Relaxed structures: R-3m SrNiF6(10-10) on Cmcm CaPtO3(010)

1 cell of SrNiF6(10-10) on 2 of CaPtO3(010), with [0001] along [100]; the film is strained by +4.5% and −4.8% in the plane and +0.7% along its normal. The learned potential PET-MAD placed the film on the substrate, for up to three pairs of terminations. DFT then relaxed up to 6 Å on each side of the interface, with the rest of the substrate held and the rest of the film rigid, and the same atoms of each slab alone.

The interface (20 Ca, 54 F, 9 Ni, 60 O, 20 Pt and 9 Sr atoms), relaxed in r2SCAN+rVV10:
172
Lattice="6.284 0 0 0 7.3569 0 0 0 57.6" pbc="T T F"
Ca 1.565 1.84 7.011
Ca 4.707 1.84 7.011
O 1.573 3.954 7.841
O 4.715 3.954 7.841
O 1.572 7.08 7.843
O 4.714 7.08 7.843
O 3.137 1.839 8.4
O 6.279 1.839 8.4
Pt 0.003 3.727 9.119
Pt 3.145 3.727 9.119
Pt 0.001 7.309 9.12
Pt 3.143 7.309 9.12
O 0 5.518 9.928
O 3.142 5.518 9.928
O 1.572 0.293 10.404
O 4.714 0.293 10.404
O 1.573 3.386 10.403
O 4.715 3.386 10.403
Ca 0 1.838 11.563
Ca 3.142 1.838 11.563
Ca 1.572 5.518 11.603
Ca 4.714 5.518 11.603
O 0 4.026 12.779
O 3.142 4.026 12.779
O 0 7.009 12.779
O 3.142 7.009 12.779
O 1.571 1.839 13.232
O 4.713 1.839 13.232
Pt 1.571 0 14.05
Pt 4.713 0 14.05
Pt 1.571 3.679 14.05
Pt 4.713 3.679 14.05
O 1.571 5.518 14.868
O 4.713 5.518 14.868
O 0 0.347 15.321
O 3.142 0.347 15.321
O 0 3.331 15.321
O 3.142 3.331 15.321
Ca 1.571 1.839 16.501
Ca 4.713 1.839 16.501
Ca 0 5.518 16.524
Ca 3.142 5.518 16.524
O 1.571 4.026 17.704
O 4.713 4.026 17.704
O 1.571 7.009 17.704
O 4.713 7.009 17.704
O 0 1.839 18.157
O 3.142 1.839 18.157
Pt 0 0 18.974
Pt 3.142 0 18.974
Pt 0 3.679 18.974
Pt 3.142 3.679 18.974
O 0 5.518 19.792
O 3.142 5.518 19.792
O 1.571 0.347 20.245
O 4.713 0.347 20.245
O 1.571 3.331 20.245
O 4.713 3.331 20.245
Ca 0 1.839 21.425
Ca 3.142 1.839 21.425
Ca 1.571 5.518 21.448
Ca 4.713 5.518 21.448
O 0 4.026 22.628
O 3.142 4.026 22.628
O 0 7.009 22.628
O 3.142 7.009 22.628
O 1.571 1.839 23.081
O 4.713 1.839 23.081
Pt 1.571 0 23.899
Pt 4.713 0 23.899
Pt 1.571 3.679 23.899
Pt 4.713 3.679 23.899
O 1.571 5.518 24.717
O 4.713 5.518 24.717
O 0 0.347 25.17
O 3.142 0.347 25.17
O 0 3.331 25.17
O 3.142 3.331 25.17
Ca 1.569 1.845 26.343
Ca 4.71 1.82 26.364
Ca 3.146 5.518 26.374
Ca 6.277 5.517 26.373
O 1.566 4.031 27.531
O 4.709 4.012 27.504
O 1.565 7.019 27.578
O 4.702 7.002 27.585
O 0.007 1.819 28.005
O 3.128 1.815 28.006
Pt 0 3.656 28.779
Pt 3.131 3.653 28.776
Pt 3.108 7.349 28.858
Pt 0.017 7.354 28.853
O 0.017 5.488 29.61
O 3.094 5.479 29.611
O 4.708 3.303 29.893
O 1.567 3.354 29.976
O 4.712 0.158 30.077
O 1.554 0.277 30.067
Ca 4.702 5.179 31.245
F 3.329 1.964 31.43
Ca 1.535 5.414 31.38
F 5.999 1.955 31.564
Ni 4.655 0.836 31.795
F 3.321 6.925 32.075
F 5.985 6.946 32.222
F 6.22 4.365 32.532
F 3.227 4.368 32.696
Sr 1.597 1.287 32.957
F 4.51 1.287 33.53
F 1.573 5.973 33.782
F 1.589 3.368 34.239
Ni 2.757 4.694 34.483
F 3.932 5.993 34.725
Sr 6.012 4.766 35.012
F 3.936 3.478 35.14
F 1.968 1.002 35.329
F 6.059 2.3 35.998
F 6.03 7.182 35.987
F 2.023 4.936 36.122
Ni 0.838 1.057 36.752
Sr 3.985 1.13 36.875
F 6.096 4.757 37.4
F 1.886 2.299 37.489
F 1.888 7.191 37.463
F 3.969 3.522 38.1
F 3.972 5.994 38.118
F 6.083 1.062 38.208
Sr 1.88 4.754 38.814
Ni 5.023 4.752 38.815
F 3.962 1.085 39.423
F 6.077 3.513 39.511
F 6.076 5.978 39.536
F 1.874 7.2 40.148
F 1.877 2.315 40.165
F 3.989 4.74 40.255
Ni 2.928 1.073 40.863
Sr 6.07 1.076 40.861
F 1.867 4.764 41.47
F 3.981 2.299 41.583
F 3.983 7.191 41.558
F 6.064 3.522 42.195
F 6.067 5.994 42.212
F 1.894 1.062 42.302
Ni 0.833 4.752 42.91
Sr 3.975 4.754 42.908
F 6.056 1.085 43.518
F 1.888 3.513 43.605
F 1.886 5.978 43.631
F 3.969 7.2 44.242
F 3.972 2.315 44.26
F 6.083 4.74 44.35
Ni 5.021 1.071 44.95
Sr 1.867 1.076 44.979
F 6.061 7.175 45.647
F 6.055 2.31 45.685
F 3.978 4.788 45.668
F 1.901 3.53 46.312
F 3.98 1.05 46.381
F 1.903 6.023 46.382
Sr 6.075 4.756 46.995
Ni 2.908 4.755 47.1
F 1.823 1.125 47.675
F 3.95 3.51 47.822
F 3.95 5.963 47.886
F 6.076 7.179 48.405
F 6.075 2.381 48.484
F 1.811 4.711 48.472
Sr 3.954 1.077 48.91
Ni 0.823 1.08 49.161
F 1.902 7.209 49.815
F 1.905 2.261 49.896
F 5.994 1.038 50.531

The strained slab of R-3m SrNiF6(10-10) alone (54 F, 9 Ni and 9 Sr atoms), relaxed in r2SCAN+rVV10:
72
Lattice="6.284 0 0 0 7.3569 0 0 0 33.6" pbc="T T F"
F 6.12 1.061 7.178
F 3.944 7.188 7.835
F 3.948 2.248 7.911
Ni 5.026 1.017 8.56
Sr 1.898 1.022 8.765
F 4.045 4.731 9.214
F 6.076 7.082 9.234
F 6.073 2.27 9.307
F 1.91 3.489 9.804
F 1.916 5.948 9.865
F 4.021 0.972 10.041
Ni 2.956 4.698 10.585
Sr 6.072 4.699 10.666
F 1.866 1.047 11.283
F 3.963 3.433 11.304
F 3.968 5.919 11.367
F 6.078 2.282 12.031
F 1.881 4.668 12.013
F 6.08 7.146 11.994
Ni 0.834 1.027 12.717
Sr 3.983 1.023 12.669
F 6.054 4.717 13.318
F 1.886 2.251 13.426
F 1.888 7.143 13.401
F 3.969 3.473 14.038
F 6.083 1.013 14.146
F 3.972 5.945 14.055
Sr 1.88 4.706 14.752
Ni 5.023 4.703 14.753
F 3.962 1.036 15.361
F 6.077 3.464 15.448
F 6.075 5.929 15.474
F 1.877 2.267 16.103
F 1.874 7.151 16.085
F 3.989 4.691 16.193
Ni 2.928 1.025 16.8
Sr 6.069 1.027 16.799
F 1.867 4.715 17.408
F 3.981 2.251 17.521
F 3.983 7.143 17.496
F 6.063 3.473 18.133
F 1.894 1.013 18.24
F 6.067 5.945 18.15
Ni 0.833 4.703 18.848
Sr 3.975 4.706 18.846
F 6.056 1.036 19.455
F 1.888 3.464 19.543
F 1.886 5.929 19.568
F 3.972 2.267 20.198
F 3.969 7.151 20.18
F 6.083 4.691 20.288
Sr 1.867 1.028 20.917
Ni 5.021 1.023 20.888
F 6.055 2.261 21.622
F 3.977 4.739 21.606
F 6.061 7.126 21.585
F 1.901 3.482 22.25
F 3.98 1.002 22.318
F 1.903 5.975 22.319
Sr 6.074 4.707 22.933
Ni 2.908 4.706 23.038
F 1.823 1.077 23.613
F 3.95 3.462 23.759
F 3.95 5.915 23.824
F 6.076 7.13 24.343
F 6.074 2.333 24.421
F 1.811 4.663 24.41
Sr 3.954 1.029 24.848
Ni 0.823 1.032 25.099
F 1.905 2.212 25.834
F 1.902 7.161 25.753
F 5.994 0.989 26.469

The interface (20 Ca, 54 F, 9 Ni, 60 O, 20 Pt and 9 Sr atoms), relaxed in r2SCAN+rVV10:
172
Lattice="6.284 0 0 0 7.3569 0 0 0 57.6" pbc="T T F"
Ca 0.004 5.521 6.749
Ca 3.146 5.521 6.749
O 1.571 4.031 7.376
O 4.713 4.031 7.376
O 1.572 7.006 7.373
O 4.714 7.006 7.373
O 3.133 1.842 7.804
O 6.275 1.842 7.804
Pt 0.001 0.095 8.643
Pt 3.143 0.095 8.643
Pt 0.001 3.587 8.645
Pt 3.143 3.587 8.645
O 0.001 5.519 9.395
O 3.143 5.519 9.395
O 1.571 0.392 9.896
O 4.713 0.392 9.896
O 1.571 3.287 9.896
O 4.713 3.287 9.896
Ca 0 1.839 11.138
Ca 3.142 1.839 11.138
Ca 1.573 5.517 11.063
Ca 4.715 5.517 11.063
O 0 4.026 12.29
O 3.142 4.026 12.29
O 0 7.009 12.29
O 3.142 7.009 12.29
O 1.571 1.839 12.743
O 4.713 1.839 12.743
Pt 1.571 0 13.561
Pt 4.713 0 13.561
Pt 1.571 3.679 13.561
Pt 4.713 3.679 13.561
O 1.571 5.518 14.379
O 4.713 5.518 14.379
O 0 0.347 14.832
O 3.142 0.347 14.832
O 0 3.331 14.832
O 3.142 3.331 14.832
Ca 1.571 1.839 16.012
Ca 4.713 1.839 16.012
Ca 0 5.518 16.035
Ca 3.142 5.518 16.035
O 1.571 4.026 17.215
O 4.713 4.026 17.215
O 1.571 7.009 17.215
O 4.713 7.009 17.215
O 0 1.839 17.668
O 3.142 1.839 17.668
Pt 0 0 18.485
Pt 3.142 0 18.485
Pt 0 3.679 18.485
Pt 3.142 3.679 18.485
O 0 5.518 19.303
O 3.142 5.518 19.303
O 1.571 0.347 19.756
O 4.713 0.347 19.756
O 1.571 3.331 19.756
O 4.713 3.331 19.756
Ca 0 1.839 20.936
Ca 3.142 1.839 20.936
Ca 1.571 5.518 20.959
Ca 4.713 5.518 20.959
O 0 4.026 22.139
O 3.142 4.026 22.139
O 0 7.009 22.139
O 3.142 7.009 22.139
O 1.571 1.839 22.592
O 4.713 1.839 22.592
Pt 1.571 0 23.41
Pt 4.713 0 23.41
Pt 1.571 3.679 23.41
Pt 4.713 3.679 23.41
O 1.571 5.518 24.228
O 4.713 5.518 24.228
O 0 0.347 24.681
O 3.142 0.347 24.681
O 0 3.331 24.681
O 3.142 3.331 24.681
Ca 1.569 1.844 25.893
Ca 4.721 1.845 25.889
Ca 0.002 5.515 25.872
Ca 3.142 5.51 25.897
O 1.566 7.006 27.036
O 4.713 7.018 27.035
O 4.696 4.037 27.081
O 1.592 4.054 27.069
O 3.146 1.853 27.537
O 0.007 1.827 27.565
Pt 3.142 0.001 28.305
Pt 0 3.718 28.333
Pt 6.277 7.282 28.329
Pt 3.142 3.676 28.369
O 3.197 5.523 29.085
O 6.128 5.493 29.074
O 1.566 0.339 29.547
O 1.528 3.235 29.457
O 4.745 3.256 29.522
O 4.706 0.328 29.558
Ca 6.242 1.726 30.72
Ca 3.164 6.556 31.155
F 2.944 4.28 31.543
F 1.037 5.883 31.692
F 0.316 3.495 32.016
F 4.52 1.638 32.293
F 4.904 6.469 32.587
Ni 1.56 4.561 32.776
F 0.596 0.875 32.894
Sr 4.593 4.063 33.388
F 2.669 5.716 33.498
Ni 5.266 0.666 33.697
F 2.295 3.147 33.694
F 0.414 4.851 34.159
F 3.685 0.576 34.465
F 5.646 2.293 34.703
F 6.041 7.187 35.115
Sr 1.63 1.402 35.277
F 4.284 5.016 35.583
F 2.035 3.796 36.298
F 2.082 6.331 36.283
Ni 3.156 5.064 36.995
Sr 0.034 5.184 37.124
F 2.194 1.405 37.608
F 4.229 3.84 37.705
F 4.227 6.306 37.73
F 0.026 0.171 38.342
F 0.029 2.643 38.359
F 2.14 5.068 38.449
Ni 1.079 1.401 39.056
Sr 4.221 1.404 39.055
F 0.018 5.091 39.664
F 2.134 0.162 39.752
F 2.132 2.627 39.777
F 4.215 3.85 40.389
F 4.218 6.322 40.406
F 0.045 1.389 40.496
Sr 2.126 5.082 41.102
Ni 5.269 5.08 41.104
F 4.208 1.413 41.711
F 0.039 3.84 41.799
F 0.038 6.306 41.825
F 2.12 0.171 42.436
F 2.123 2.643 42.454
F 4.235 5.068 42.544
Sr 0.032 1.404 43.15
Ni 3.174 1.401 43.151
F 4.229 0.162 43.847
F 2.113 5.091 43.759
F 4.227 2.627 43.872
F 0.026 3.85 44.483
F 0.029 6.322 44.501
F 2.14 1.389 44.591
Ni 1.077 5.078 45.191
Sr 4.208 5.083 45.22
F 0.034 1.438 45.909
F 2.118 3.824 45.889
F 2.112 6.316 45.926
F 4.242 0.18 46.554
F 4.244 2.673 46.623
F 0.037 5.057 46.622
Sr 2.131 1.406 47.236
Ni 5.248 1.404 47.342
F 4.164 5.132 47.916
F 0.006 0.16 48.063
F 0.007 2.613 48.128
F 2.133 3.828 48.647
F 4.152 1.361 48.713
F 2.131 6.388 48.725
Sr 0.011 5.084 49.151
Ni 3.164 5.087 49.403
F 4.243 3.859 50.056
F 4.245 6.267 50.137
F 2.05 5.044 50.772
